Relaxed surfaces of MnB2 (P6/mmm)

Miller indices refer to the conventional cell with roughly a = 3.0 Å, c = 3.0 Å. A slab's termination, or an adsorbate's site, needn't be the most stable one. Unless it was free, the lattice is the bulk crystal's, which may come from another functional.

A (0001) slab (16 B and 8 Mn atoms, net moment 2.7 μB), relaxed in r2SCAN:
24
Lattice="3.0051 0 0 0 5.205 0 0 0 26.3609" pbc="T T F"
Mn 0 0 7.428
B 1.503 0.922 8.648
B 1.503 4.283 8.648
B 0 1.76 8.686
B 0 3.445 8.686
Mn 0 0 10.222
Mn 1.503 2.602 10.197
B 1.503 0.869 11.675
B 0 1.736 11.67
B 0 3.469 11.67
B 1.503 4.336 11.675
Mn 0 0 13.18
Mn 1.503 2.602 13.18
B 1.503 0.869 14.686
B 0 1.736 14.691
B 0 3.469 14.691
B 1.503 4.336 14.686
Mn 0 0 16.139
Mn 1.503 2.602 16.163
B 1.503 0.922 17.713
B 0 1.76 17.675
B 0 3.445 17.675
B 1.503 4.283 17.713
Mn 0 0 18.933

A (0001) slab with B2 beyond the crystal's formula (10 B and 4 Mn atoms), relaxed in r2SCAN:
14
Lattice="3.0051 0 0 -1.5025 2.6025 0 0 0 26.3609" pbc="T T F"
B 1.503 0.867 7.17
B 0 1.735 7.17
Mn 0 0 8.701
B 1.503 0.867 10.141
B 0 1.735 10.141
Mn 0 0 11.668
B 1.503 0.867 13.18
B 0 1.735 13.18
Mn 0 0 14.693
B 1.503 0.867 16.22
B 0 1.735 16.22
Mn 0 0 17.659
B 1.503 0.867 19.191
B 0 1.735 19.191

A (0001) slab with Mn beyond the crystal's formula (8 B and 5 Mn atoms, net moment 4.9 μB), relaxed in r2SCAN:
13
Lattice="3.0051 0 0 -1.5025 2.6025 0 0 0 26.3609" pbc="T T F"
Mn 0 0 7.209
B 1.503 0.867 8.659
B 0 1.735 8.659
Mn 0 0 10.165
B 1.503 0.867 11.67
B 0 1.735 11.67
Mn 0 0 13.18
B 1.503 0.867 14.691
B 0 1.735 14.691
Mn 0 0 16.196
B 1.503 0.867 17.702
B 0 1.735 17.702
Mn 0 0 19.152
